Relaxed structures from a DFT study of interstitial H at the I1 stacking fault on (0001) in Ru (P63/mmc)

They can include metastable forms and reference structures, such as a clean host or a free molecule. Learned potentials proposed many of the starting structures, and made any amorphous part.

A guest at one site (HRu132), relaxed in r2SCAN:
133
Lattice="8.1128 -4.6839 0 0 9.3679 0 -1.3521 0.7807 23.4827" pbc="T T T"
Ru 6.768 -3.907 2.105
Ru 2.711 -1.565 2.105
Ru 5.416 -1.565 2.105
Ru 1.36 0.777 2.106
Ru 4.064 0.777 2.105
Ru 6.768 0.776 2.105
Ru 0.007 3.118 2.106
Ru 2.712 3.118 2.106
Ru 5.416 3.119 2.105
Ru 1.36 5.46 2.105
Ru 4.064 5.46 2.105
Ru 0.008 7.802 2.105
Ru 4.063 -2.345 4.243
Ru 6.767 -2.345 4.243
Ru 0.006 -0.004 4.244
Ru 2.71 -0.004 4.244
Ru 5.415 -0.003 4.243
Ru 1.358 2.338 4.242
Ru 4.063 2.34 4.244
Ru 6.767 2.338 4.243
Ru 0.006 4.68 4.243
Ru 2.711 4.681 4.244
Ru 5.415 4.68 4.242
Ru 1.359 7.023 4.242
Ru 6.767 -3.907 6.37
Ru 2.71 -1.566 6.376
Ru 5.414 -1.565 6.375
Ru 1.359 0.777 6.375
Ru 4.063 0.777 6.37
Ru 6.767 0.778 6.375
Ru 0.006 3.119 6.376
Ru 2.711 3.119 6.375
Ru 5.415 3.12 6.376
Ru 1.359 5.461 6.37
Ru 4.064 5.462 6.376
Ru 0.006 7.802 6.376
Ru 4.061 -2.344 8.483
Ru 6.762 -2.346 8.481
Ru 2.712 -0.005 8.481
Ru 5.412 -0.002 8.479
Ru 1.356 2.34 8.475
Ru 4.064 2.338 8.481
Ru 6.765 2.34 8.483
Ru 0.004 4.685 8.481
Ru 2.71 4.685 8.481
Ru 5.415 4.682 8.479
Ru 1.357 7.022 8.479
Ru 0.002 9.363 8.481
Ru 1.35 0.725 10.63
Ru 4.068 0.774 10.647
Ru -0.047 3.15 10.629
Ru 2.752 3.153 10.63
Ru 1.354 5.474 10.646
Ru 6.754 5.458 10.646
Ru 5.417 -1.551 10.656
Ru 6.756 0.769 10.656
Ru 5.402 3.13 10.656
Ru 4.056 5.454 10.656
Ru 0.009 7.812 10.656
Ru 2.695 7.809 10.656
H 1.349 2.344 11.675
Ru 4.053 -0.777 12.827
Ru 6.75 -0.774 12.83
Ru -0.028 1.551 12.847
Ru 2.723 1.55 12.846
Ru 5.404 1.562 12.827
Ru 1.348 3.933 12.847
Ru 4.057 3.909 12.831
Ru 6.755 3.907 12.826
Ru -0.003 6.248 12.826
Ru 2.698 6.248 12.826
Ru 5.405 6.246 12.826
Ru 1.347 8.584 12.831
Ru 2.699 -1.559 14.936
Ru 5.401 -1.558 14.936
Ru 1.346 0.78 14.941
Ru 4.053 0.783 14.939
Ru 6.754 0.786 14.936
Ru -0.01 3.129 14.941
Ru 2.702 3.128 14.941
Ru 5.404 3.127 14.936
Ru 1.346 5.472 14.939
Ru 4.051 5.47 14.936
Ru 6.751 5.467 14.939
Ru -0.007 7.809 14.936
Ru 5.402 -3.119 17.068
Ru 1.346 -0.777 17.067
Ru 4.051 -0.777 17.068
Ru 6.754 -0.777 17.067
Ru -0.007 1.564 17.068
Ru 2.699 1.564 17.068
Ru 5.403 1.564 17.068
Ru 1.346 3.909 17.068
Ru 4.051 3.907 17.067
Ru 6.755 3.907 17.068
Ru -0.006 6.249 17.068
Ru 2.698 6.249 17.068
Ru 6.754 -3.899 19.207
Ru 2.697 -1.557 19.206
Ru 5.401 -1.557 19.207
Ru 1.345 0.785 19.206
Ru 4.049 0.785 19.207
Ru 6.753 0.785 19.207
Ru -0.007 3.127 19.205
Ru 2.697 3.127 19.206
Ru 5.401 3.127 19.206
Ru 1.345 5.469 19.207
Ru 4.049 5.469 19.206
Ru -0.007 7.811 19.206
Ru 5.407 -3.121 21.334
Ru 1.35 -0.779 21.334
Ru 4.055 -0.779 21.334
Ru 6.759 -0.779 21.333
Ru -0.002 1.562 21.335
Ru 2.702 1.563 21.335
Ru 5.406 1.562 21.334
Ru 1.35 3.905 21.335
Ru 4.054 3.905 21.334
Ru 6.759 3.905 21.334
Ru -0.002 6.246 21.334
Ru 2.702 6.246 21.334
Ru 2.706 -1.562 23.459
Ru 5.411 -1.562 23.461
Ru -1.35 0.779 23.461
Ru 1.354 0.779 23.461
Ru 4.059 0.779 23.46
Ru 0.002 3.122 23.458
Ru 2.706 3.122 23.461
Ru 5.41 3.122 23.459
Ru -1.35 5.463 23.461
Ru 1.355 5.463 23.461
Ru 4.058 5.463 23.46
Ru 0.002 7.806 23.46

A guest at one site (HRu132), relaxed in r2SCAN:
133
Lattice="8.1128 -4.6839 0 0 9.3679 0 -1.3521 0.7807 23.4827" pbc="T T T"
Ru 6.768 -3.907 2.104
Ru 2.712 -1.566 2.104
Ru 5.417 -1.566 2.105
Ru 1.36 0.776 2.106
Ru 4.064 0.776 2.104
Ru 6.769 0.776 2.105
Ru 0.008 3.118 2.106
Ru 2.712 3.119 2.106
Ru 5.416 3.119 2.104
Ru 1.36 5.46 2.104
Ru 4.064 5.46 2.105
Ru 0.008 7.802 2.105
Ru 4.063 -2.346 4.244
Ru 6.766 -2.346 4.243
Ru 2.712 -0.007 4.243
Ru 5.415 -0.004 4.242
Ru 1.359 2.338 4.239
Ru 4.066 2.339 4.243
Ru 6.767 2.338 4.244
Ru 0.006 4.681 4.243
Ru 2.712 4.682 4.243
Ru 5.415 4.679 4.242
Ru 1.36 7.023 4.242
Ru 0.005 9.362 4.243
Ru 2.711 -1.566 6.378
Ru 5.414 -1.566 6.377
Ru 1.359 0.768 6.364
Ru 4.064 0.776 6.371
Ru 6.767 0.778 6.377
Ru -0.002 3.124 6.365
Ru 2.719 3.123 6.364
Ru 5.416 3.119 6.378
Ru 1.359 5.462 6.371
Ru 4.064 5.462 6.377
Ru 6.767 5.46 6.371
Ru 0.006 7.801 6.377
Ru 1.357 2.339 8.406
Ru 4.061 -2.345 8.488
Ru 6.765 -2.342 8.483
Ru 2.709 -0.006 8.483
Ru 5.411 -0.001 8.479
Ru 4.063 2.341 8.483
Ru 6.765 2.34 8.488
Ru 0.002 4.681 8.483
Ru 2.713 4.681 8.482
Ru 5.417 4.683 8.48
Ru 1.357 7.02 8.48
Ru 0.007 9.362 8.482
H 1.354 2.341 10.175
Ru 5.411 -1.547 10.658
Ru 1.347 0.652 10.693
Ru 4.06 0.778 10.653
Ru 6.75 0.771 10.658
Ru 5.407 3.131 10.658
Ru -0.107 3.185 10.694
Ru 2.813 3.191 10.693
Ru 1.356 5.464 10.653
Ru 4.059 5.459 10.657
Ru 6.763 5.462 10.653
Ru 0.006 7.808 10.657
Ru 2.697 7.804 10.658
Ru 5.403 -3.119 12.832
Ru 4.051 -0.779 12.833
Ru 6.746 -0.772 12.84
Ru -0.007 1.562 12.833
Ru 2.702 1.563 12.831
Ru 5.404 1.565 12.833
Ru 1.348 3.909 12.833
Ru 4.059 3.912 12.842
Ru 6.756 3.906 12.832
Ru -0.006 6.248 12.832
Ru 2.7 6.248 12.832
Ru 1.346 8.581 12.842
Ru 6.756 -3.899 14.933
Ru 2.699 -1.559 14.942
Ru 5.399 -1.559 14.941
Ru 1.346 0.786 14.941
Ru 4.048 0.785 14.933
Ru 6.754 0.787 14.941
Ru -0.007 3.127 14.942
Ru 2.697 3.126 14.941
Ru 5.404 3.126 14.942
Ru 1.346 5.467 14.933
Ru 4.05 5.472 14.941
Ru -0.009 7.808 14.941
Ru 5.402 -3.119 17.071
Ru 1.344 -0.777 17.069
Ru 4.05 -0.775 17.072
Ru 6.753 -0.776 17.068
Ru -0.007 1.565 17.069
Ru 2.697 1.565 17.07
Ru 5.401 1.564 17.072
Ru 1.346 3.908 17.069
Ru 4.05 3.908 17.069
Ru 6.754 3.909 17.071
Ru -0.006 6.249 17.071
Ru 2.696 6.249 17.071
Ru 6.753 -3.899 19.208
Ru 2.696 -1.557 19.207
Ru 5.401 -1.557 19.208
Ru 1.344 0.785 19.207
Ru 4.049 0.785 19.207
Ru 6.753 0.785 19.208
Ru -0.008 3.127 19.206
Ru 2.696 3.127 19.207
Ru 5.4 3.128 19.207
Ru 1.345 5.469 19.208
Ru 4.049 5.469 19.208
Ru -0.008 7.811 19.208
Ru 5.407 -3.121 21.335
Ru 1.349 -0.778 21.333
Ru 4.054 -0.779 21.335
Ru 6.758 -0.779 21.332
Ru -0.003 1.562 21.335
Ru 2.702 1.563 21.335
Ru 5.406 1.563 21.335
Ru 1.35 3.905 21.335
Ru 4.053 3.905 21.333
Ru 6.758 3.905 21.335
Ru -0.002 6.246 21.335
Ru 2.701 6.246 21.335
Ru 2.706 -1.562 23.46
Ru 5.412 -1.562 23.461
Ru -1.349 0.779 23.461
Ru 1.354 0.779 23.462
Ru 4.059 0.779 23.46
Ru 0.002 3.122 23.458
Ru 2.707 3.122 23.462
Ru 5.41 3.122 23.46
Ru -1.35 5.463 23.461
Ru 1.355 5.463 23.461
Ru 4.058 5.463 23.46
Ru 0.003 7.806 23.46

A guest at one site (HRu132), relaxed in r2SCAN:
133
Lattice="8.1128 -4.6839 0 0 9.3679 0 -1.3521 0.7807 23.4827" pbc="T T T"
Ru 6.77 -3.908 2.104
Ru 2.712 -1.565 2.104
Ru 5.417 -1.566 2.104
Ru 1.359 0.776 2.11
Ru 4.063 0.776 2.104
Ru 6.768 0.776 2.104
Ru 0.009 3.117 2.104
Ru 2.711 3.117 2.104
Ru 5.416 3.118 2.104
Ru 1.36 5.461 2.104
Ru 4.064 5.46 2.104
Ru 0.008 7.803 2.104
Ru 4.064 -2.347 4.24
Ru 6.767 -2.346 4.243
Ru 0.006 -0.004 4.246
Ru 2.711 -0.004 4.246
Ru 5.416 -0.004 4.24
Ru 1.359 2.339 4.246
Ru 4.063 2.338 4.242
Ru 6.766 2.337 4.241
Ru 0.006 4.681 4.241
Ru 2.711 4.681 4.241
Ru 5.414 4.68 4.241
Ru 1.359 7.022 4.242
Ru 5.416 -1.566 6.374
Ru 1.358 0.777 6.379
Ru 4.073 0.78 6.364
Ru 6.767 0.777 6.375
Ru -0.001 3.126 6.364
Ru 2.719 3.126 6.364
Ru 5.414 3.118 6.373
Ru 1.359 5.462 6.373
Ru 4.063 5.461 6.375
Ru 6.758 5.463 6.364
Ru 0.004 7.793 6.364
Ru 2.714 7.792 6.364
Ru 6.768 -2.346 8.483
Ru 2.782 -0.045 8.456
Ru 5.417 -0.001 8.485
Ru 4.059 2.338 8.483
Ru 6.765 2.335 8.486
Ru 1.357 2.424 8.455
Ru 0.001 4.683 8.486
Ru 2.712 4.684 8.486
Ru 5.41 4.683 8.486
Ru 1.357 7.026 8.483
Ru 4.061 7.019 8.485
Ru -0.068 9.323 8.455
H 1.358 0.777 9.053
Ru 6.751 -3.895 10.665
Ru 5.415 -1.565 10.661
Ru 4.065 0.789 10.666
Ru 6.76 0.781 10.66
Ru -0.012 3.127 10.665
Ru 2.714 3.127 10.666
Ru 5.402 3.118 10.661
Ru 1.353 5.473 10.661
Ru 4.056 5.465 10.66
Ru 0.001 7.796 10.666
Ru 2.701 7.795 10.666
Ru 1.352 0.781 10.783
Ru 5.403 -3.118 12.833
Ru 4.054 -0.779 12.832
Ru 6.754 -0.778 12.833
Ru -0.016 1.57 12.841
Ru 2.71 1.571 12.841
Ru 5.404 1.566 12.833
Ru 1.347 3.91 12.832
Ru 4.053 3.907 12.833
Ru 6.752 3.904 12.832
Ru -0.005 6.247 12.833
Ru 2.698 6.247 12.833
Ru 1.347 8.577 12.841
Ru 2.7 -1.558 14.941
Ru 5.402 -1.558 14.94
Ru 1.345 0.785 14.945
Ru 4.051 0.783 14.941
Ru 6.754 0.785 14.94
Ru -0.006 3.129 14.941
Ru 2.697 3.129 14.941
Ru 5.401 3.126 14.941
Ru 1.345 5.469 14.941
Ru 4.049 5.469 14.94
Ru 6.752 5.467 14.941
Ru -0.01 7.81 14.941
Ru 5.402 -3.119 17.071
Ru 4.05 -0.777 17.073
Ru 6.754 -0.777 17.071
Ru -0.007 1.565 17.07
Ru 2.698 1.566 17.071
Ru 5.402 1.565 17.071
Ru 1.345 3.907 17.073
Ru 4.049 3.908 17.071
Ru 6.754 3.907 17.073
Ru -0.007 6.249 17.071
Ru 2.698 6.249 17.071
Ru 1.345 8.59 17.071
Ru 6.753 -3.898 19.207
Ru 2.696 -1.557 19.207
Ru 5.401 -1.557 19.209
Ru 1.344 0.785 19.209
Ru 4.048 0.785 19.207
Ru 6.753 0.785 19.208
Ru -0.008 3.127 19.207
Ru 2.696 3.127 19.208
Ru 5.4 3.127 19.209
Ru 1.344 5.47 19.209
Ru 4.048 5.469 19.208
Ru -0.008 7.811 19.208
Ru 5.406 -3.121 21.335
Ru 1.35 -0.78 21.334
Ru 4.054 -0.779 21.335
Ru 6.758 -0.78 21.335
Ru -0.002 1.563 21.335
Ru 2.702 1.563 21.334
Ru 5.406 1.563 21.336
Ru 1.35 3.904 21.335
Ru 4.054 3.904 21.335
Ru 6.759 3.905 21.335
Ru -0.002 6.247 21.335
Ru 2.702 6.247 21.336
Ru 2.706 -1.562 23.46
Ru 5.411 -1.563 23.461
Ru -1.349 0.78 23.459
Ru 1.354 0.78 23.461
Ru 4.058 0.78 23.46
Ru 0.002 3.121 23.459
Ru 2.706 3.121 23.461
Ru 5.411 3.122 23.46
Ru -1.35 5.463 23.46
Ru 1.354 5.463 23.46
Ru 4.059 5.463 23.46
Ru 0.002 7.806 23.461

A guest at one site (HRu132), relaxed in r2SCAN:
133
Lattice="8.1128 -4.6839 0 0 9.3679 0 -1.3521 0.7807 23.4827" pbc="T T T"
Ru 6.768 -3.908 2.106
Ru 2.712 -1.566 2.107
Ru 5.417 -1.566 2.106
Ru 1.359 0.776 2.106
Ru 4.065 0.776 2.107
Ru 6.769 0.776 2.106
Ru 0.007 3.118 2.107
Ru 2.712 3.119 2.106
Ru 5.417 3.118 2.107
Ru 1.36 5.46 2.106
Ru 4.064 5.46 2.106
Ru 0.008 7.802 2.106
Ru 4.063 -2.347 4.245
Ru 6.766 -2.345 4.245
Ru 2.711 -0.009 4.241
Ru 5.419 -0.006 4.241
Ru 1.355 2.341 4.241
Ru 4.067 2.341 4.241
Ru 6.768 2.338 4.245
Ru 0.006 4.681 4.245
Ru 2.711 4.684 4.241
Ru 5.416 4.681 4.245
Ru 1.358 7.021 4.245
Ru 0.003 9.362 4.241
Ru 5.417 -1.565 6.38
Ru 1.33 0.761 6.357
Ru 4.091 0.761 6.357
Ru 6.767 0.775 6.38
Ru -0.001 3.123 6.375
Ru 5.424 3.123 6.375
Ru 2.711 3.152 6.357
Ru 1.36 5.461 6.38
Ru 4.062 5.462 6.38
Ru 6.767 5.459 6.38
Ru 0.005 7.803 6.38
Ru 2.711 7.793 6.375
H 2.71 1.558 7.46
Ru 6.765 -2.343 8.488
Ru 2.709 -0.039 8.51
Ru 5.421 -0.007 8.493
Ru 6.766 2.341 8.488
Ru 1.326 2.357 8.51
Ru 4.093 2.357 8.51
Ru 0.003 4.68 8.488
Ru 2.709 4.691 8.492
Ru 5.415 4.68 8.488
Ru 1.359 7.022 8.488
Ru 4.06 7.022 8.488
Ru -0.004 9.361 8.492
Ru 2.703 -1.561 10.667
Ru 5.41 -1.561 10.661
Ru 1.347 0.777 10.663
Ru 4.061 0.778 10.663
Ru 6.761 0.779 10.661
Ru -0.001 3.123 10.666
Ru 2.705 3.129 10.663
Ru 5.408 3.123 10.667
Ru 1.352 5.466 10.661
Ru 4.056 5.465 10.662
Ru 6.76 5.464 10.661
Ru -0.001 7.807 10.662
Ru 5.403 -3.12 12.831
Ru 4.051 -0.779 12.832
Ru 6.754 -0.777 12.833
Ru -0.006 1.565 12.832
Ru 2.699 1.564 12.83
Ru 5.404 1.565 12.832
Ru 1.346 3.907 12.832
Ru 4.052 3.907 12.832
Ru 6.757 3.907 12.833
Ru -0.005 6.248 12.831
Ru 2.699 6.246 12.833
Ru 1.347 8.589 12.832
Ru 6.753 -3.899 14.938
Ru 2.697 -1.557 14.938
Ru 5.402 -1.558 14.938
Ru 1.345 0.785 14.936
Ru 4.049 0.785 14.936
Ru 6.754 0.785 14.938
Ru -0.007 3.127 14.937
Ru 2.697 3.126 14.936
Ru 5.401 3.126 14.938
Ru 1.345 5.469 14.938
Ru 4.05 5.469 14.938
Ru -0.007 7.81 14.938
Ru 5.402 -3.119 17.068
Ru 1.345 -0.776 17.068
Ru 4.05 -0.776 17.068
Ru 6.754 -0.777 17.068
Ru -0.006 1.565 17.068
Ru 2.697 1.565 17.069
Ru 5.402 1.565 17.068
Ru 1.346 3.907 17.068
Ru 4.049 3.907 17.068
Ru 6.754 3.907 17.069
Ru -0.007 6.249 17.068
Ru 2.697 6.249 17.069
Ru 6.753 -3.899 19.207
Ru 2.696 -1.557 19.206
Ru 5.401 -1.557 19.207
Ru 1.344 0.785 19.207
Ru 4.048 0.785 19.206
Ru 6.753 0.785 19.207
Ru -0.008 3.127 19.207
Ru 2.697 3.127 19.207
Ru 5.401 3.127 19.206
Ru 1.344 5.469 19.207
Ru 4.049 5.469 19.207
Ru -0.008 7.811 19.207
Ru 5.406 -3.121 21.334
Ru 1.35 -0.779 21.334
Ru 4.054 -0.779 21.334
Ru 6.758 -0.779 21.334
Ru -0.002 1.563 21.333
Ru 2.702 1.562 21.334
Ru 5.406 1.562 21.334
Ru 1.35 3.905 21.333
Ru 4.054 3.905 21.334
Ru 6.758 3.905 21.334
Ru -0.002 6.247 21.334
Ru 2.702 6.247 21.334
Ru 2.706 -1.563 23.46
Ru 5.411 -1.562 23.46
Ru -1.35 0.779 23.46
Ru 1.354 0.78 23.46
Ru 4.058 0.78 23.46
Ru 0.003 3.121 23.46
Ru 2.706 3.121 23.46
Ru 5.411 3.121 23.46
Ru -1.35 5.463 23.46
Ru 1.354 5.463 23.46
Ru 4.059 5.463 23.46
Ru 0.002 7.805 23.46

A guest at one site (HRu132), relaxed in r2SCAN:
133
Lattice="8.1128 -4.6839 0 0 9.3679 0 -1.3521 0.7807 23.4827" pbc="T T T"
H 2.706 1.56 1.05
Ru 5.418 -1.565 2.107
Ru 1.33 0.759 2.13
Ru 4.093 0.759 2.129
Ru 6.768 0.774 2.107
Ru 0 3.122 2.112
Ru 5.424 3.122 2.112
Ru 2.712 3.152 2.13
Ru 1.362 5.461 2.107
Ru 4.063 5.461 2.107
Ru 6.769 5.458 2.107
Ru 0.006 7.803 2.107
Ru 2.712 7.793 2.112
Ru 4.064 -2.347 4.249
Ru 6.766 -2.346 4.249
Ru 6.768 2.338 4.249
Ru 0.006 4.681 4.249
Ru 5.416 4.681 4.249
Ru 1.358 7.021 4.249
Ru 2.711 -0.009 4.254
Ru 5.419 -0.006 4.255
Ru 1.355 2.34 4.253
Ru 4.068 2.341 4.254
Ru 2.711 4.684 4.254
Ru 0.003 9.362 4.254
Ru 6.767 -3.907 6.382
Ru 2.711 -1.566 6.381
Ru 5.416 -1.566 6.382
Ru 1.358 0.776 6.382
Ru 4.064 0.776 6.382
Ru 6.768 0.777 6.382
Ru 0.006 3.119 6.381
Ru 2.711 3.12 6.382
Ru 5.416 3.119 6.381
Ru 1.359 5.461 6.382
Ru 4.064 5.461 6.382
Ru 0.007 7.802 6.382
Ru 4.061 -2.345 8.488
Ru 6.765 -2.345 8.488
Ru 0.005 -0.003 8.488
Ru 2.709 -0.003 8.487
Ru 5.413 -0.003 8.488
Ru 1.357 2.339 8.487
Ru 4.061 2.339 8.487
Ru 6.766 2.339 8.488
Ru 0.005 4.681 8.488
Ru 2.709 4.681 8.488
Ru 5.414 4.681 8.488
Ru 1.357 7.023 8.488
Ru 6.761 -3.904 10.656
Ru 2.704 -1.561 10.656
Ru 5.409 -1.561 10.656
Ru 1.352 0.781 10.657
Ru 4.056 0.781 10.656
Ru 6.76 0.78 10.656
Ru 0 3.123 10.656
Ru 2.704 3.123 10.657
Ru 5.408 3.122 10.656
Ru 1.352 5.464 10.656
Ru 4.056 5.464 10.657
Ru 0 7.807 10.657
Ru 5.403 -3.12 12.825
Ru 1.347 -0.778 12.825
Ru 4.051 -0.778 12.825
Ru 6.755 -0.778 12.825
Ru -0.005 1.564 12.826
Ru 2.699 1.564 12.826
Ru 5.403 1.564 12.825
Ru 1.347 3.906 12.826
Ru 4.051 3.906 12.825
Ru 6.755 3.906 12.825
Ru -0.005 6.248 12.825
Ru 2.699 6.248 12.825
Ru 6.753 -3.9 14.93
Ru 2.697 -1.557 14.931
Ru 5.401 -1.557 14.93
Ru 1.345 0.785 14.93
Ru 4.049 0.785 14.93
Ru 6.754 0.785 14.93
Ru -0.007 3.127 14.93
Ru 2.697 3.127 14.93
Ru 5.401 3.127 14.931
Ru 1.345 5.469 14.93
Ru 4.049 5.469 14.93
Ru -0.007 7.81 14.93
Ru 5.401 -3.119 17.061
Ru 1.345 -0.776 17.061
Ru 4.049 -0.776 17.061
Ru 6.754 -0.777 17.061
Ru -0.007 1.565 17.062
Ru 2.697 1.566 17.062
Ru 5.401 1.565 17.061
Ru 1.345 3.907 17.062
Ru 4.049 3.907 17.061
Ru 6.753 3.908 17.061
Ru -0.007 6.249 17.061
Ru 2.697 6.249 17.061
Ru 6.752 -3.899 19.201
Ru 2.697 -1.557 19.2
Ru 5.4 -1.557 19.2
Ru 1.344 0.784 19.2
Ru 4.049 0.785 19.201
Ru 6.752 0.785 19.2
Ru -0.009 3.127 19.2
Ru 2.697 3.128 19.2
Ru 5.401 3.127 19.2
Ru 1.344 5.47 19.201
Ru 4.048 5.47 19.2
Ru -0.009 7.811 19.2
Ru 5.405 -3.121 21.329
Ru 4.055 -0.78 21.329
Ru 6.754 -0.777 21.324
Ru -0.007 1.56 21.325
Ru 2.706 1.56 21.325
Ru 5.407 1.563 21.329
Ru 1.35 3.91 21.325
Ru 4.057 3.907 21.324
Ru 6.758 3.904 21.329
Ru -0.003 6.248 21.329
Ru 2.702 6.248 21.329
Ru 1.35 8.584 21.324
Ru 1.355 0.746 23.437
Ru -0.026 3.138 23.437
Ru 2.735 3.138 23.437
Ru 5.411 -1.561 23.46
Ru 4.066 0.775 23.455
Ru 5.41 3.123 23.459
Ru -1.351 5.462 23.46
Ru 1.354 5.472 23.454
Ru 4.06 5.462 23.46
Ru 6.755 5.459 23.454
Ru 0.004 7.805 23.46
Ru 2.705 7.805 23.459

A guest at one site (HRu132), relaxed in r2SCAN:
133
Lattice="8.1128 -4.6839 0 0 9.3679 0 -1.3521 0.7807 23.4827" pbc="T T T"
Ru 6.768 -3.908 2.116
Ru 2.712 -1.567 2.11
Ru 5.417 -1.566 2.114
Ru 1.36 0.776 2.11
Ru 4.065 0.776 2.11
Ru 6.77 0.776 2.116
Ru 0.007 3.119 2.116
Ru 2.713 3.118 2.114
Ru 5.418 3.119 2.116
Ru 1.36 5.459 2.116
Ru 4.065 5.459 2.116
Ru 0.009 7.802 2.114
Ru 2.712 -0.004 4.248
Ru 4.062 -2.346 4.253
Ru 6.767 -2.346 4.253
Ru 0.008 -0.003 4.253
Ru 5.415 -0.003 4.253
Ru 1.359 2.337 4.253
Ru 4.063 2.337 4.253
Ru 6.768 2.338 4.253
Ru 0.007 4.68 4.253
Ru 2.712 4.679 4.253
Ru 5.416 4.68 4.253
Ru 1.36 7.022 4.253
Ru 6.768 -3.907 6.383
Ru 2.711 -1.565 6.384
Ru 5.415 -1.565 6.382
Ru 1.36 0.776 6.383
Ru 4.063 0.777 6.384
Ru 6.768 0.777 6.384
Ru 0.007 3.118 6.383
Ru 2.711 3.118 6.382
Ru 5.415 3.119 6.383
Ru 1.359 5.461 6.383
Ru 4.063 5.461 6.384
Ru 0.007 7.803 6.382
Ru 4.062 -2.345 8.487
Ru 6.766 -2.345 8.487
Ru 0.005 -0.003 8.487
Ru 2.709 -0.003 8.487
Ru 5.413 -0.003 8.487
Ru 1.357 2.339 8.487
Ru 4.061 2.339 8.487
Ru 6.766 2.339 8.487
Ru 0.005 4.681 8.487
Ru 2.709 4.681 8.487
Ru 5.414 4.681 8.487
Ru 1.357 7.023 8.487
Ru 6.762 -3.903 10.657
Ru 2.704 -1.561 10.656
Ru 5.408 -1.561 10.654
Ru 1.353 0.78 10.653
Ru 4.057 0.781 10.656
Ru 6.761 0.781 10.656
Ru 0 3.122 10.657
Ru 2.704 3.122 10.655
Ru 5.408 3.122 10.655
Ru 1.352 5.465 10.655
Ru 4.056 5.465 10.656
Ru 0.001 7.807 10.655
Ru 5.404 -3.12 12.823
Ru 1.347 -0.778 12.825
Ru 4.052 -0.778 12.822
Ru 6.756 -0.778 12.823
Ru -0.005 1.564 12.825
Ru 2.7 1.565 12.825
Ru 5.404 1.564 12.823
Ru 1.348 3.906 12.822
Ru 4.052 3.906 12.823
Ru 6.756 3.906 12.822
Ru -0.005 6.248 12.823
Ru 2.699 6.248 12.823
Ru 2.699 -1.559 14.929
Ru 5.402 -1.557 14.928
Ru 1.346 0.784 14.926
Ru 4.052 0.784 14.929
Ru 6.754 0.785 14.929
Ru -0.007 3.129 14.928
Ru 2.698 3.129 14.928
Ru 5.402 3.127 14.928
Ru 1.346 5.468 14.928
Ru 4.05 5.469 14.929
Ru 6.752 5.468 14.928
Ru -0.009 7.809 14.928
Ru 5.401 -3.119 17.061
Ru 4.051 -0.778 17.062
Ru 6.753 -0.776 17.061
Ru -0.017 1.571 17.051
Ru 2.708 1.571 17.052
Ru 5.403 1.565 17.061
Ru 1.346 3.908 17.062
Ru 4.051 3.908 17.061
Ru 6.753 3.906 17.062
Ru -0.007 6.248 17.061
Ru 2.698 6.248 17.061
Ru 1.345 8.579 17.052
Ru 1.344 0.785 19.113
Ru 5.4 -1.556 19.201
Ru 4.055 0.786 19.198
Ru 6.753 0.785 19.203
Ru -0.012 3.132 19.197
Ru 2.701 3.132 19.197
Ru 5.402 3.128 19.201
Ru 1.345 5.468 19.201
Ru 4.048 5.469 19.203
Ru 6.747 5.47 19.197
Ru -0.01 7.805 19.197
Ru 2.699 7.805 19.198
H 1.35 0.782 20.845
Ru 4.052 -0.778 21.336
Ru 6.759 -0.774 21.335
Ru 5.411 1.56 21.335
Ru 1.35 3.901 21.336
Ru 4.055 3.91 21.335
Ru 6.762 3.906 21.336
Ru -0.007 6.243 21.335
Ru 2.707 6.243 21.335
Ru 5.402 6.244 21.335
Ru -0.083 1.609 21.367
Ru 2.784 1.609 21.368
Ru 1.35 8.495 21.368
Ru 5.41 -1.562 23.47
Ru 1.355 0.779 23.465
Ru 4.07 0.776 23.477
Ru 0 3.131 23.477
Ru 2.71 3.132 23.477
Ru 5.413 3.122 23.47
Ru -1.349 5.463 23.468
Ru 1.355 5.461 23.47
Ru 4.059 5.463 23.468
Ru 6.753 5.46 23.477
Ru -0.005 7.797 23.477
Ru 2.715 7.797 23.477
